Relaxed surfaces of Pt2SbSn (Pmmn)

Miller indices refer to the conventional cell with roughly a = 4.2 Å, b = 5.5 Å, c = 7.2 Å. A slab's termination, or an adsorbate's site, needn't be the most stable one. Unless it was free, the lattice is the bulk crystal's, which may come from another functional.

A (001) slab (4 Pt, 2 Sb and 2 Sn atoms), relaxed in RPBE:
8
Lattice="4.2291 0 0 0 5.576 0 0 0 20.3558" pbc="T T F"
Sb 1.057 1.394 7.302
Pt 3.172 0.014 8.477
Pt 3.172 2.774 8.477
Sn 1.057 4.182 9.455
Sn 3.172 1.394 10.901
Pt 1.057 2.802 11.879
Pt 1.057 5.562 11.879
Sb 3.172 4.182 13.054

A (001) slab with C added as an adsorbate (1 C, 8 Pt, 4 Sb and 4 Sn atoms), relaxed in RPBE with the first 8 atoms held:
17
Lattice="4.2291 5.576 0 -4.2291 5.576 0 0 0 20.3558" pbc="T T F"
Sb 1.057 1.394 6.052
Sb 1.057 6.97 6.052
Pt -1.057 2.774 7.227
Pt -1.057 5.59 7.227
Pt 3.172 5.59 7.227
Pt -1.057 8.35 7.227
Sn -3.172 4.182 8.205
Sn 1.057 4.182 8.205
Sn -1.171 1.635 9.615
Sn -0.619 6.902 9.574
Pt 1.252 5.194 10.709
Pt 1.386 2.342 10.827
Pt -4.042 5.355 10.778
Pt 1.142 8.412 10.899
C -2.341 6.08 11.341
Sb -1.062 4.443 11.959
Sb -1.175 9.289 12.341

A (001) slab (8 Pt, 4 Sb and 4 Sn atoms), relaxed in RPBE with the first 8 atoms held:
16
Lattice="4.2291 5.576 0 -4.2291 5.576 0 0 0 20.3558" pbc="T T F"
Sb 1.057 1.394 6.052
Sb 1.057 6.97 6.052
Pt -1.057 2.774 7.227
Pt -1.057 5.59 7.227
Pt 3.172 5.59 7.227
Pt -1.057 8.35 7.227
Sn -3.172 4.182 8.205
Sn 1.057 4.182 8.205
Sn -1.055 6.958 9.656
Sn 3.173 6.964 9.655
Pt 1.061 2.787 10.629
Pt -3.175 5.555 10.632
Pt 1.062 5.554 10.632
Pt 1.059 8.364 10.63
Sb -1.057 4.173 11.803
Sb -1.056 9.74 11.809

A (001) slab with CH3 added as an adsorbate (1 C, 3 H, 8 Pt, 4 Sb and 4 Sn atoms), relaxed in RPBE with the first 8 atoms held:
20
Lattice="4.2291 5.576 0 -4.2291 5.576 0 0 0 20.3558" pbc="T T F"
Sb 1.057 1.394 6.052
Sb 1.057 6.97 6.052
Pt -1.057 2.774 7.227
Pt -1.057 5.59 7.227
Pt 3.172 5.59 7.227
Pt -1.057 8.35 7.227
Sn -3.172 4.182 8.205
Sn 1.057 4.182 8.205
Sn -1.058 1.416 9.626
Sn -1.058 6.95 9.626
Pt 1.038 2.786 10.668
Pt -3.155 5.581 10.669
Pt 1.039 5.58 10.669
Pt 1.075 8.36 10.669
Sb 3.173 4.185 11.699
Sb -1.058 4.184 11.817
C 3.179 4.224 13.901
H 2.979 5.252 14.227
H -0.064 9.47 14.247
H 2.396 3.546 14.258

A (001) slab with CH3 added as an adsorbate (1 C, 3 H, 8 Pt, 4 Sb and 4 Sn atoms), relaxed in RPBE with the first 8 atoms held:
20
Lattice="4.2291 5.576 0 -4.2291 5.576 0 0 0 20.3558" pbc="T T F"
Sb 1.057 1.394 6.052
Sb 1.057 6.97 6.052
Pt -1.057 2.774 7.227
Pt -1.057 5.59 7.227
Pt 3.172 5.59 7.227
Pt -1.057 8.35 7.227
Sn -3.172 4.182 8.205
Sn 1.057 4.182 8.205
Sn -1.044 1.494 9.652
Sn -1.056 7.069 9.65
Pt -3.164 5.606 10.524
Pt 1.064 5.632 10.602
Pt 1.064 8.436 10.653
Pt 1.067 2.823 10.87
Sb -1.078 4.342 11.816
Sb 3.207 4.345 11.817
C 1.079 2.172 12.972
H 0.19 1.567 13.177
H -2.251 7.158 13.173
H 1.073 3.056 13.624
